Relaxed structures from a DFT study of these cases:
- HfI4 adsorbed on a full inhibitor layer of trimethoxy(propyl)silane (bound by Si(nPr)(OMe)3 → SiC6H15O3* + ½ H2; 1.9 per nm²) on bare Ru(0001)
- the reaction HfI4 → HfI3* + I* at a full inhibitor layer of trimethoxy(propyl)silane (bound by Si(nPr)(OMe)3 → SiC6H15O3* + ½ H2; 1.9 per nm²) on bare Ru(0001)
- the reaction [C6H15O3Si]* + HfI4 → I* + [C6H15O3Si]HfI3* at a full inhibitor layer of trimethoxy(propyl)silane (bound by Si(nPr)(OMe)3 → SiC6H15O3* + ½ H2; 1.9 per nm²) on bare Ru(0001)
- HfI4 adsorbed on a full inhibitor layer of trimethoxy(propyl)silane (bound by Si(nPr)(OMe)3 → SiC6H15O3* + ½ H2; 1.9 per nm²), less one molecule per cell, on bare Ru(0001)
- the reaction HfI4 → HfI3* + I* at a full inhibitor layer of trimethoxy(propyl)silane (bound by Si(nPr)(OMe)3 → SiC6H15O3* + ½ H2; 1.9 per nm²), less one molecule per cell, on bare Ru(0001)

They can include metastable forms and reference structures, such as a clean host or a free molecule. Learned potentials proposed many of the starting structures, and made any amorphous part.

A slab (C12H30HfI4O6Ru100Si2), relaxed in r2SCAN+rVV10 with the first 50 atoms held:
155
Lattice="13.485 0 0 -6.7425 11.6784 0 0 0 25" pbc="T T F"
Ru 0 1.557 6
Ru 2.697 1.557 6
Ru 5.394 1.557 6
Ru 8.091 1.557 6
Ru 10.788 1.557 6
Ru -1.349 3.893 6
Ru 1.348 3.893 6
Ru 4.045 3.893 6
Ru 6.742 3.893 6
Ru 9.439 3.893 6
Ru -2.697 6.229 6
Ru 0 6.229 6
Ru 2.697 6.229 6
Ru 5.394 6.229 6
Ru 8.091 6.229 6
Ru -4.046 8.564 6
Ru -1.349 8.564 6
Ru 1.348 8.564 6
Ru 4.045 8.564 6
Ru 6.742 8.564 6
Ru -5.394 10.9 6
Ru -2.697 10.9 6
Ru 0 10.9 6
Ru 2.697 10.9 6
Ru 5.394 10.9 6
Ru 1.348 0.779 8.126
Ru 4.045 0.779 8.126
Ru 6.742 0.779 8.126
Ru 9.439 0.779 8.126
Ru 12.136 0.779 8.126
Ru 0 3.114 8.126
Ru 2.697 3.114 8.126
Ru 5.394 3.114 8.126
Ru 8.091 3.114 8.126
Ru 10.788 3.114 8.126
Ru -1.349 5.45 8.126
Ru 1.348 5.45 8.126
Ru 4.045 5.45 8.126
Ru 6.742 5.45 8.126
Ru 9.439 5.45 8.126
Ru -2.697 7.786 8.126
Ru 0 7.786 8.126
Ru 2.697 7.786 8.126
Ru 5.394 7.786 8.126
Ru 8.091 7.786 8.126
Ru -4.046 10.121 8.126
Ru -1.349 10.121 8.126
Ru 1.348 10.121 8.126
Ru 4.045 10.121 8.126
Ru 6.742 10.121 8.126
Ru 2.694 1.556 10.249
Ru 5.395 1.556 10.25
Ru 6.741 3.892 10.246
Ru 9.452 3.889 10.245
Ru -2.685 6.227 10.246
Ru 8.079 6.221 10.23
Ru -4.05 8.573 10.249
Ru -1.346 8.571 10.248
Ru 4.043 8.571 10.238
Ru -2.691 10.901 10.248
Ru 5.38 10.897 10.239
Ru 0.002 1.559 10.258
Ru 8.088 1.559 10.254
Ru 10.784 1.565 10.262
Ru -1.345 3.895 10.252
Ru 1.35 3.899 10.263
Ru 4.043 3.894 10.252
Ru 0.002 6.226 10.257
Ru 2.701 6.233 10.261
Ru 5.398 6.231 10.251
Ru 1.346 8.565 10.256
Ru 6.75 8.564 10.266
Ru -5.386 10.891 10.259
Ru 0.005 10.903 10.259
Ru 2.683 10.909 10.278
Ru 1.376 0.787 12.281
Ru 4.022 0.8 12.277
Ru 6.692 0.799 12.336
Ru 9.417 0.835 12.343
Ru 12.134 0.792 12.295
Ru 0.014 3.097 12.335
Ru 2.724 3.104 12.277
Ru 5.364 3.123 12.305
Ru 8.107 3.118 12.264
Ru 10.778 3.12 12.28
Ru 9.439 5.446 12.296
Ru 1.391 5.469 12.345
Ru 4.057 5.464 12.295
Ru 6.724 5.46 12.338
Ru 8.155 7.745 12.319
Ru -2.679 7.797 12.286
Ru 0.007 7.799 12.28
Ru 2.719 7.782 12.284
Ru 5.33 7.758 12.333
Ru -1.348 10.105 12.276
Ru 1.333 10.096 12.341
Ru 4.044 10.104 12.314
Ru 6.736 10.185 12.344
Ru -1.361 5.462 12.352
Ru -4.036 10.126 12.378
H 5.35 2.826 14.311
Hf 6.793 8.452 14.436
C 6.324 0.856 14.474
C -1.47 5.573 14.517
H -2.47 7.501 14.458
O 9.219 0.941 14.644
O 0.055 3.128 14.6
O 1.379 5.496 14.611
O 1.295 10.215 14.585
I 5.268 11.012 14.629
H 5.46 0.211 14.705
I 8.164 5.816 14.702
H -0.725 7.603 14.676
H 0.837 1.242 14.847
H -2.362 4.999 14.803
H 2.773 8.78 14.791
H 3.187 6.417 14.93
H 10.791 2.217 14.967
C 6.069 2.271 14.987
H 2.031 2.548 14.98
H 6.985 2.871 14.964
C -1.61 7.019 14.986
Si 7.853 0.107 15.115
Si 0.005 4.723 15.126
I -4.256 10.073 15.139
C 1.008 2.249 15.232
H 3.175 4.682 15.296
C 9.827 1.981 15.427
H 9.201 2.877 15.423
C 2.601 5.609 15.37
C 1.939 9.188 15.37
H 1.21 8.401 15.572
H 0.867 2.261 16.313
H 2.324 9.608 16.299
H 9.97 1.629 16.45
H 4.475 1.805 16.378
C 5.415 2.366 16.363
H 2.364 5.829 16.41
C -1.85 7.238 16.479
H 5.202 3.406 16.621
O 8.015 0.074 16.749
H -1.991 8.3 16.693
O 0.214 4.637 16.754
H -2.75 6.712 16.807
I 5.465 7.724 16.837
H 6.07 1.954 17.132
H -1.005 6.873 17.067
H -0.688 11.132 17.147
H -1.774 4.467 17.367
H -0.8 2.988 17.523
C -0.778 4.08 17.605
C 0.313 11.124 17.592
H 0.602 10.088 17.787
H 0.278 11.663 18.539
H -0.536 4.349 18.633

A slab (C12H30HfI4O6Ru100Si2), relaxed in r2SCAN+rVV10 with the first 50 atoms held:
155
Lattice="13.485 0 0 -6.7425 11.6784 0 0 0 25" pbc="T T F"
Ru 0 1.557 6
Ru 2.697 1.557 6
Ru 5.394 1.557 6
Ru 8.091 1.557 6
Ru 10.788 1.557 6
Ru -1.349 3.893 6
Ru 1.348 3.893 6
Ru 4.045 3.893 6
Ru 6.742 3.893 6
Ru 9.439 3.893 6
Ru -2.697 6.229 6
Ru 0 6.229 6
Ru 2.697 6.229 6
Ru 5.394 6.229 6
Ru 8.091 6.229 6
Ru -4.046 8.564 6
Ru -1.349 8.564 6
Ru 1.348 8.564 6
Ru 4.045 8.564 6
Ru 6.742 8.564 6
Ru -5.394 10.9 6
Ru -2.697 10.9 6
Ru 0 10.9 6
Ru 2.697 10.9 6
Ru 5.394 10.9 6
Ru 1.348 0.779 8.126
Ru 4.045 0.779 8.126
Ru 6.742 0.779 8.126
Ru 9.439 0.779 8.126
Ru 12.136 0.779 8.126
Ru 0 3.114 8.126
Ru 2.697 3.114 8.126
Ru 5.394 3.114 8.126
Ru 8.091 3.114 8.126
Ru 10.788 3.114 8.126
Ru -1.349 5.45 8.126
Ru 1.348 5.45 8.126
Ru 4.045 5.45 8.126
Ru 6.742 5.45 8.126
Ru 9.439 5.45 8.126
Ru -2.697 7.786 8.126
Ru 0 7.786 8.126
Ru 2.697 7.786 8.126
Ru 5.394 7.786 8.126
Ru 8.091 7.786 8.126
Ru -4.046 10.121 8.126
Ru -1.349 10.121 8.126
Ru 1.348 10.121 8.126
Ru 4.045 10.121 8.126
Ru 6.742 10.121 8.126
Ru 2.69 1.557 10.249
Ru 5.399 1.555 10.248
Ru -1.347 3.896 10.248
Ru 6.742 3.893 10.233
Ru 5.398 6.219 10.243
Ru -4.034 8.576 10.218
Ru 4.027 8.57 10.202
Ru 6.746 8.553 10.232
Ru -2.691 10.904 10.242
Ru 5.391 10.894 10.246
Ru -0.002 1.558 10.254
Ru 8.088 1.552 10.262
Ru 10.786 1.558 10.262
Ru 1.344 3.895 10.26
Ru 4.048 3.893 10.258
Ru 9.447 3.891 10.255
Ru -2.684 6.23 10.256
Ru 0.002 6.218 10.268
Ru 2.698 6.229 10.263
Ru 8.078 6.231 10.264
Ru -1.346 8.568 10.253
Ru 1.339 8.562 10.263
Ru -5.388 10.901 10.257
Ru 0.007 10.907 10.261
Ru 2.685 10.911 10.278
Ru 1.38 0.784 12.281
Ru 4.011 0.796 12.275
Ru 6.691 0.783 12.343
Ru 9.426 0.823 12.337
Ru 12.133 0.769 12.302
Ru 0 3.089 12.328
Ru 2.724 3.097 12.274
Ru 5.349 3.107 12.302
Ru 8.098 3.113 12.288
Ru 10.794 3.115 12.279
Ru 9.458 5.433 12.294
Ru 4.06 5.451 12.305
Ru -2.698 7.805 12.281
Ru 0.005 7.789 12.29
Ru 2.708 7.781 12.278
Ru 5.31 7.766 12.307
Ru 8.128 7.799 12.339
Ru -4.024 10.143 12.323
Ru -1.345 10.113 12.276
Ru 1.349 10.089 12.346
Ru 4.049 10.102 12.3
Ru 6.726 10.119 12.305
Ru 1.403 5.443 12.35
Ru -1.36 5.471 12.371
Ru 6.712 5.461 12.425
Hf 6.507 7.313 14.42
C 6.304 0.63 14.473
H 5.496 2.689 14.47
C -1.34 5.715 14.535
H -1.757 7.838 14.465
O 9.224 0.95 14.624
O -0.056 3.054 14.583
O 1.422 5.301 14.609
H -0.046 7.46 14.572
O 1.388 10.157 14.615
I 5.403 10.853 14.566
H -1.138 11.459 14.588
H 0.855 1.21 14.702
I 8.121 4.751 14.658
H 2.82 8.675 14.762
I -4.427 8.797 14.754
H 10.688 2.358 14.888
H -2.328 5.409 14.895
C -1.046 7.16 14.958
Si 7.905 0.056 15.106
Si -0.008 4.643 15.121
H 3.058 6.436 15.092
H 3.688 1.141 15.212
C 5.718 1.86 15.185
C 0.869 2.162 15.241
H 1.881 2.57 15.207
H 3.325 4.686 15.173
C 2.613 5.489 15.39
C 2.122 9.207 15.414
C 10.005 1.767 15.508
C 4.426 1.54 15.919
H 6.441 2.31 15.878
H 1.419 8.505 15.863
H 9.355 2.423 16.087
H 10.582 1.139 16.187
H 2.69 9.718 16.193
H 0.557 2.004 16.275
H 4.004 2.426 16.399
H 2.36 5.502 16.45
C -1.11 7.475 16.452
H -0.979 8.548 16.621
O 8.095 0.106 16.737
H 4.591 0.782 16.689
O 0.187 4.51 16.75
H -2.09 7.196 16.85
H -0.346 6.941 17.021
I 5.364 7.329 16.98
H -0.48 10.865 17.15
H -1.114 3.031 17.431
H -1.787 4.677 17.404
C -0.881 4.09 17.588
C 0.45 11.168 17.642
H 0.915 10.283 18.084
H 6.949 0.196 18.437
H -0.575 4.23 18.624
